Relaxed crystal structures

PrMg5 (P6/mmm), relaxed in r2SCAN:
{"group": "P6/mmm", "cell": {"a": 5.122, "c": 6.78}, "sites": [["Pr", "1a", 0, 0, 0], ["Mg", "1b", 0, 0, 0.5], ["Mg", "4h", "1/3", "2/3", 0.2596]]}

Mg3P2 (Ia-3), no spin, relaxed in r2SCAN:
{"group": "Ia-3", "cell": {"a": 12.008}, "sites": [["Mg", "48e", 0.3862, 0.1462, 0.3799], ["P", "8b", 0.25, 0.25, 0.25], ["P", "24d", 0.9763, 0, 0.25]]}

Mg3As2 (Ia-3), no spin, relaxed in r2SCAN:
{"group": "Ia-3", "cell": {"a": 12.361}, "sites": [["Mg", "48e", 0.3857, 0.145, 0.3795], ["As", "8b", 0.25, 0.25, 0.25], ["As", "24d", 0.9778, 0, 0.25]]}

Pr12Mg60C (P-6m2), no spin, relaxed in r2SCAN:
{"group": "P-6m2", "cell": {"a": 10.207, "c": 20.527}, "sites": [["C", "1a", 0, 0, 0], ["Pr", "3j", 0.8614, 0.1386, 0], ["Pr", "1c", "1/3", "2/3", 0], ["Pr", "6n", 0.8304, 0.1696, 0.3345], ["Pr", "2h", "1/3", "2/3", 0.3343], ["Mg", "6n", 0.8299, 0.1701, 0.1681], ["Mg", "2h", "1/3", "2/3", 0.1691], ["Mg", "3k", 0.8342, 0.1658, 0.5], ["Mg", "1d", "1/3", "2/3", 0.5], ["Mg", "2g", 0, 0, 0.1087], ["Mg", "2g", 0, 0, 0.2569], ["Mg", "2g", 0, 0, 0.4199], ["Mg", "6n", 0.5026, 0.4974, 0.0798], ["Mg", "6n", 0.4988, 0.5012, 0.2403], ["Mg", "6n", 0.4994, 0.5006, 0.4206], ["Mg", "6n", 0.1729, 0.8271, 0.1012], ["Mg", "6n", 0.1657, 0.8343, 0.2537], ["Mg", "6n", 0.1662, 0.8338, 0.4208], ["Mg", "2i", "2/3", "1/3", 0.079], ["Mg", "2i", "2/3", "1/3", 0.2422], ["Mg", "2i", "2/3", "1/3", 0.422]]}

PrMg5 (P6/mmm), relaxed in revTPSS:
{"group": "P6/mmm", "cell": {"a": 5.116, "c": 6.704}, "sites": [["Pr", "1a", 0, 0, 0], ["Mg", "1b", 0, 0, 0.5], ["Mg", "4h", "1/3", "2/3", 0.2557]]}
